Relaxed crystal structures

HgIn4Te3 (P21/m), relaxed in r2SCAN+rVV10:
{"group": "P2_1/m", "cell": {"a": 6.174, "b": 4.3, "c": 17.364, "beta": 95.49}, "sites": [["Hg", "2e", 0.3611, 0.25, 0.9468], ["In", "2e", 0.8552, 0.25, 0.9475], ["In", "2e", 0.2675, 0.75, 0.5654], ["In", "2e", 0.8024, 0.25, 0.6918], ["In", "2e", 0.3375, 0.75, 0.8257], ["Te", "2e", 0.767, 0.75, 0.5654], ["Te", "2e", 0.3026, 0.25, 0.6952], ["Te", "2e", 0.8339, 0.75, 0.819]]}

Hg2CdTe3 (Cc), relaxed in r2SCANh:
{"group": "Cc", "cell": {"a": 8.019, "b": 13.89, "c": 8.023, "beta": 109.48}, "sites": [["Hg", "4a", 0.0003, 0.0833, 0.0006], ["Hg", "4a", 0, 0.2499, 0.5], ["Cd", "4a", 1.0002, 0.4167, 1], ["Te", "4a", 0.3752, 0.4166, 0.1254], ["Te", "4a", 0.3756, 0.0832, 0.1255], ["Te", "4a", 0.3753, 0.2499, 0.6251]]}
